Relaxed structures from a DFT study of Ir(CH2CHCH)(CO)3 adsorbed on Si-terminated IrSi(011) (axes b < a < c)

They can include metastable forms and reference structures, such as a clean host or a free molecule. Learned potentials proposed many of the starting structures, and made any amorphous part.

A slab (C6H4Ir49O3Si48), relaxed in rev-vdW-DF2 with the first 48 atoms held:
110
Lattice="13.176 0 0 -5.5698 11.9409 0 0 0 25" pbc="T T F"
Si 6.923 2.416 6
Si -0.296 2.818 6
Si 2.237 5.401 6
Si 8.194 5.803 6
Si -2.449 8.386 6
Si 3.507 8.788 6
Si 6.04 11.371 6
Si -1.179 11.774 6
Ir 0.398 0.6 6.788
Ir 4.62 2.107 6.788
Ir 8.888 3.585 6.788
Ir -0.066 5.092 6.788
Ir 4.201 6.571 6.788
Ir 8.423 8.078 6.788
Ir -0.485 9.556 6.788
Ir 3.737 11.063 6.788
Ir 6.696 0.194 7.05
Ir 10.963 1.672 7.05
Ir 2.009 3.179 7.05
Ir 6.277 4.657 7.05
Ir -2.677 6.164 7.05
Ir 1.59 7.643 7.05
Ir 5.812 9.15 7.05
Ir -3.096 10.628 7.05
Si 2.703 0.961 7.837
Si 8.66 1.364 7.837
Si 11.193 3.947 7.837
Si 3.973 4.349 7.837
Si 6.506 6.932 7.837
Si -0.713 7.334 7.837
Si 1.82 9.917 7.837
Si 7.777 10.319 7.837
Si 12.434 0.724 8.916
Si 5.215 1.126 8.916
Si 7.747 3.709 8.916
Si 0.528 4.111 8.916
Si 3.061 6.694 8.916
Si 9.018 7.096 8.916
Si -1.625 9.68 8.916
Si 4.331 10.082 8.916
Ir 10.131 0.415 9.704
Ir 1.222 1.894 9.704
Ir 5.444 3.401 9.704
Ir 9.712 4.879 9.704
Ir 0.758 6.386 9.704
Ir 5.025 7.864 9.704
Ir -3.929 9.371 9.704
Ir 0.339 10.849 9.704
Ir 7.517 1.499 9.906
Ir 2.837 4.482 9.909
Ir 7.109 5.95 9.909
Ir -1.854 7.474 9.912
Ir 6.624 10.449 9.921
Ir -2.266 11.928 9.902
Ir 11.79 2.954 9.972
Ir 2.446 8.972 9.955
Si 3.521 2.262 10.731
Si 9.498 2.629 10.718
Si -1.181 5.27 10.704
Si 4.83 5.62 10.731
Si 7.317 8.24 10.708
Si 0.132 8.621 10.716
Si 2.619 11.266 10.711
Si -4.582 11.6 10.75
Si 5.287 11.586 11.849
Si 0.06 2.067 11.91
Si 6.161 2.448 11.893
Si 8.567 5.058 11.858
Si 1.432 5.423 11.871
Si 3.944 8.034 11.861
Si -3.296 8.441 11.898
Si -0.778 11.062 11.875
Ir 1.591 7.758 12.546
Ir -3.106 10.774 12.508
Ir 6.858 0.231 12.61
Ir 2.147 3.215 12.552
Ir 6.284 4.762 12.585
Ir -2.566 6.223 12.557
Ir -0.538 4.268 12.721
Ir 7.934 7.246 12.719
Ir 5.943 9.277 12.656
Ir 3.313 10.226 12.707
Ir 4.194 1.296 12.782
Ir 8.453 2.781 12.8
Ir 3.692 5.824 12.773
Ir -1.021 8.806 12.76
Ir 7.489 11.783 12.887
Si 1.878 0.996 13.421
Ir 11.112 1.784 13.443
Si 4.403 3.57 13.405
Si 10.291 4.074 13.441
Si -0.3 6.558 13.379
Si 0.971 9.946 13.396
Si 5.671 6.935 13.54
Si 9.047 0.543 13.551
Si 8.291 9.494 13.62
C 5.411 9.064 14.548
Ir 5.183 10.977 14.784
C 11.974 2.27 15.036
O 5.297 7.92 15.109
C 8.391 9.357 15.524
H 7.759 8.501 15.814
H -3.749 9.09 15.782
C 6.819 11.308 16.032
O -0.719 2.524 16.058
C 7.964 10.616 16.196
C 4.113 11.134 16.279
H 12.259 0.234 16.683
H -4.484 11.06 16.89
O 3.46 11.187 17.232

A slab (C6H4Ir49O3Si48), relaxed in rev-vdW-DF2 with the first 48 atoms held:
110
Lattice="13.176 0 0 -5.5698 11.9409 0 0 0 25" pbc="T T F"
Si 6.923 2.416 6
Si -0.296 2.818 6
Si 2.237 5.401 6
Si 8.194 5.803 6
Si -2.449 8.386 6
Si 3.507 8.788 6
Si 6.04 11.371 6
Si -1.179 11.774 6
Ir 0.398 0.6 6.788
Ir 4.62 2.107 6.788
Ir 8.888 3.585 6.788
Ir -0.066 5.092 6.788
Ir 4.201 6.571 6.788
Ir 8.423 8.078 6.788
Ir -0.485 9.556 6.788
Ir 3.737 11.063 6.788
Ir 6.696 0.194 7.05
Ir 10.963 1.672 7.05
Ir 2.009 3.179 7.05
Ir 6.277 4.657 7.05
Ir -2.677 6.164 7.05
Ir 1.59 7.643 7.05
Ir 5.812 9.15 7.05
Ir -3.096 10.628 7.05
Si 2.703 0.961 7.837
Si 8.66 1.364 7.837
Si 11.193 3.947 7.837
Si 3.973 4.349 7.837
Si 6.506 6.932 7.837
Si -0.713 7.334 7.837
Si 1.82 9.917 7.837
Si 7.777 10.319 7.837
Si 12.434 0.724 8.916
Si 5.215 1.126 8.916
Si 7.747 3.709 8.916
Si 0.528 4.111 8.916
Si 3.061 6.694 8.916
Si 9.018 7.096 8.916
Si -1.625 9.68 8.916
Si 4.331 10.082 8.916
Ir 10.131 0.415 9.704
Ir 1.222 1.894 9.704
Ir 5.444 3.401 9.704
Ir 9.712 4.879 9.704
Ir 0.758 6.386 9.704
Ir 5.025 7.864 9.704
Ir -3.929 9.371 9.704
Ir 0.339 10.849 9.704
Ir -1.378 2.967 9.893
Ir 2.836 4.486 9.911
Ir -1.857 7.468 9.888
Ir 2.418 8.936 9.908
Ir 6.634 10.46 9.898
Ir -2.264 11.921 9.898
Ir 7.54 1.537 9.952
Ir 7.118 5.959 10.018
Si 3.508 2.269 10.698
Si 9.499 2.671 10.729
Si -1.178 5.253 10.701
Si 4.833 5.609 10.743
Si 7.317 8.259 10.703
Si 0.115 8.609 10.719
Si 2.62 11.223 10.704
Si -4.56 11.598 10.706
Si 0.051 2.05 11.857
Si 6.038 2.482 11.896
Si 8.57 4.996 11.887
Si 1.407 5.415 11.864
Si 3.858 8.018 11.862
Si -3.32 8.374 11.897
Si -0.836 11.01 11.867
Si 5.185 11.346 11.851
Ir 6.793 0.213 12.514
Ir 10.897 1.759 12.456
Ir 2.094 3.177 12.52
Ir -2.552 6.155 12.507
Ir 1.552 7.746 12.543
Ir 5.912 9.133 12.477
Ir -3.153 10.726 12.516
Ir 4.12 1.25 12.716
Ir -0.514 4.234 12.725
Ir 3.637 5.783 12.73
Ir 3.255 10.213 12.743
Ir 7.408 11.755 12.731
Ir 8.269 2.79 12.84
Ir 7.916 7.175 12.81
Ir -1.059 8.774 12.764
Ir 6.242 4.712 12.851
Si 9.057 0.546 13.405
Si 1.791 0.963 13.4
Si -0.333 6.528 13.393
Si 0.918 9.945 13.381
Si 4.23 3.494 13.512
Si 10.441 3.896 13.494
Si 8.115 9.593 13.453
Si 5.476 7.061 13.629
C 8.002 7.658 14.746
C 9.194 3.651 14.807
C 5.85 4.477 14.79
O 8.235 8.871 15.111
O 4.873 3.74 15.195
H 9.175 2.724 15.389
Ir 6.93 6.056 15.369
H 9.595 5.678 15.477
C 8.899 4.845 15.619
C 8.179 4.828 16.823
C 6.023 6.763 16.837
H 7.648 3.922 17.124
H 8.445 5.513 17.628
O 5.474 7.205 17.753

A slab (C6H4Ir49O3Si48), relaxed in rev-vdW-DF2 with the first 48 atoms held:
110
Lattice="13.176 0 0 -5.5698 11.9409 0 0 0 25" pbc="T T F"
Si 6.923 2.416 6
Si -0.296 2.818 6
Si 2.237 5.401 6
Si 8.194 5.803 6
Si -2.449 8.386 6
Si 3.507 8.788 6
Si 6.04 11.371 6
Si -1.179 11.774 6
Ir 0.398 0.6 6.788
Ir 4.62 2.107 6.788
Ir 8.888 3.585 6.788
Ir -0.066 5.092 6.788
Ir 4.201 6.571 6.788
Ir 8.423 8.078 6.788
Ir -0.485 9.556 6.788
Ir 3.737 11.063 6.788
Ir 6.696 0.194 7.05
Ir 10.963 1.672 7.05
Ir 2.009 3.179 7.05
Ir 6.277 4.657 7.05
Ir -2.677 6.164 7.05
Ir 1.59 7.643 7.05
Ir 5.812 9.15 7.05
Ir -3.096 10.628 7.05
Si 2.703 0.961 7.837
Si 8.66 1.364 7.837
Si 11.193 3.947 7.837
Si 3.973 4.349 7.837
Si 6.506 6.932 7.837
Si -0.713 7.334 7.837
Si 1.82 9.917 7.837
Si 7.777 10.319 7.837
Si 12.434 0.724 8.916
Si 5.215 1.126 8.916
Si 7.747 3.709 8.916
Si 0.528 4.111 8.916
Si 3.061 6.694 8.916
Si 9.018 7.096 8.916
Si -1.625 9.68 8.916
Si 4.331 10.082 8.916
Ir 10.131 0.415 9.704
Ir 1.222 1.894 9.704
Ir 5.444 3.401 9.704
Ir 9.712 4.879 9.704
Ir 0.758 6.386 9.704
Ir 5.025 7.864 9.704
Ir -3.929 9.371 9.704
Ir 0.339 10.849 9.704
Ir 7.515 1.508 9.903
Ir -1.376 2.965 9.896
Ir 2.837 4.489 9.918
Ir -1.859 7.466 9.88
Ir 2.42 8.939 9.909
Ir 6.636 10.464 9.904
Ir -2.259 11.93 9.903
Ir 7.122 5.967 10.022
Si 3.501 2.278 10.723
Si 9.503 2.654 10.694
Si -1.177 5.249 10.707
Si 4.842 5.606 10.749
Si 7.315 8.264 10.71
Si 0.114 8.611 10.719
Si 2.618 11.225 10.715
Si -4.556 11.605 10.71
Si 0.066 2.087 11.87
Si 6.046 2.51 11.901
Si 8.594 5.002 11.9
Si 1.403 5.414 11.881
Si 3.866 8.029 11.862
Si -3.311 8.403 11.891
Si -0.819 11.034 11.871
Si 5.197 11.379 11.86
Ir 6.8 0.229 12.536
Ir 10.913 1.784 12.491
Ir -2.551 6.193 12.488
Ir 1.559 7.749 12.54
Ir 5.92 9.154 12.493
Ir -3.136 10.752 12.525
Ir 2.108 3.203 12.574
Ir 4.136 1.28 12.742
Ir 8.306 2.773 12.705
Ir -0.548 4.252 12.748
Ir 3.658 5.785 12.743
Ir 7.423 11.778 12.738
Ir 7.933 7.201 12.824
Ir -1.049 8.791 12.77
Ir 3.27 10.232 12.754
Ir 6.292 4.735 12.884
Si 9.064 0.578 13.411
Si 1.803 0.985 13.409
Si -0.343 6.539 13.397
Si 0.93 9.954 13.374
Si 8.13 9.619 13.452
Si 4.274 3.522 13.555
Si 10.349 3.936 13.562
Si 5.487 7.072 13.614
C 5.967 4.464 14.833
C 8.02 7.702 14.756
O 8.25 8.919 15.116
O 4.961 3.751 15.225
C 9.609 3.971 15.235
Ir 7.009 6.087 15.41
H 9.903 6.051 15.591
H 9.211 3.039 15.659
C 9.339 5.164 15.905
C 6.004 6.718 16.821
C 8.422 5.322 16.981
H 7.993 4.419 17.423
H 8.585 6.142 17.683
O 5.364 7.127 17.693

A slab (C6H4Ir49O3Si48), relaxed in rev-vdW-DF2 with the first 48 atoms held:
110
Lattice="13.176 0 0 -5.5698 11.9409 0 0 0 25" pbc="T T F"
Si 6.923 2.416 6
Si -0.296 2.818 6
Si 2.237 5.401 6
Si 8.194 5.803 6
Si -2.449 8.386 6
Si 3.507 8.788 6
Si 6.04 11.371 6
Si -1.179 11.774 6
Ir 0.398 0.6 6.788
Ir 4.62 2.107 6.788
Ir 8.888 3.585 6.788
Ir -0.066 5.092 6.788
Ir 4.201 6.571 6.788
Ir 8.423 8.078 6.788
Ir -0.485 9.556 6.788
Ir 3.737 11.063 6.788
Ir 6.696 0.194 7.05
Ir 10.963 1.672 7.05
Ir 2.009 3.179 7.05
Ir 6.277 4.657 7.05
Ir -2.677 6.164 7.05
Ir 1.59 7.643 7.05
Ir 5.812 9.15 7.05
Ir -3.096 10.628 7.05
Si 2.703 0.961 7.837
Si 8.66 1.364 7.837
Si 11.193 3.947 7.837
Si 3.973 4.349 7.837
Si 6.506 6.932 7.837
Si -0.713 7.334 7.837
Si 1.82 9.917 7.837
Si 7.777 10.319 7.837
Si 12.434 0.724 8.916
Si 5.215 1.126 8.916
Si 7.747 3.709 8.916
Si 0.528 4.111 8.916
Si 3.061 6.694 8.916
Si 9.018 7.096 8.916
Si -1.625 9.68 8.916
Si 4.331 10.082 8.916
Ir 10.131 0.415 9.704
Ir 1.222 1.894 9.704
Ir 5.444 3.401 9.704
Ir 9.712 4.879 9.704
Ir 0.758 6.386 9.704
Ir 5.025 7.864 9.704
Ir -3.929 9.371 9.704
Ir 0.339 10.849 9.704
Ir 7.528 1.51 9.915
Ir -1.382 2.979 9.922
Ir 2.85 4.51 9.906
Ir 7.105 5.954 9.928
Ir -1.85 7.466 9.903
Ir 2.426 8.944 9.897
Ir 6.64 10.458 9.921
Ir -2.265 11.911 9.897
Si 3.526 2.277 10.644
Si 9.498 2.649 10.748
Si -1.174 5.238 10.739
Si 7.316 8.241 10.738
Si 0.126 8.622 10.721
Si 2.635 11.222 10.729
Si -4.564 11.61 10.741
Si 4.826 5.627 10.784
Si 1.41 5.44 11.821
Si 0.062 2.092 11.892
Si 6.084 2.496 11.896
Si 8.535 5.092 11.884
Si 3.908 8.082 11.865
Si -3.232 8.424 11.875
Si -0.783 11.03 11.861
Si 5.256 11.439 11.889
Ir 2.1 3.219 12.42
Ir -2.491 6.191 12.543
Ir 1.586 7.794 12.526
Ir -3.106 10.772 12.532
Ir 6.829 0.264 12.55
Ir 4.153 1.272 12.631
Ir 10.95 1.849 12.593
Ir 5.959 9.202 12.608
Ir 6.197 4.789 12.673
Ir 8.326 2.859 12.807
Ir 8.017 7.286 12.783
Ir -1.007 8.819 12.799
Ir 3.305 10.271 12.788
Ir 7.494 11.827 12.8
Ir 3.58 5.816 13.004
Ir -0.487 4.276 13.089
Si 9.074 0.616 13.404
Si 10.293 4.025 13.43
Si -0.269 6.619 13.444
Si 5.704 6.99 13.392
Si 8.224 9.578 13.415
Si 0.975 9.994 13.4
Si 1.923 1.031 13.587
Si 4.275 3.48 13.613
Ir 1.706 4.574 14.838
C 3.119 6.383 14.83
C 0.041 3.414 14.899
C 2.26 1.208 15.548
C 3.387 3.497 15.522
O -0.514 2.707 15.675
O 3.349 7.127 15.712
C 3.335 2.132 15.834
H 2.465 0.189 15.902
H 1.283 1.559 15.914
H 4.145 4.063 16.086
H 4.246 1.709 16.281
C 1.313 5.166 16.561
O 1.078 5.498 17.641
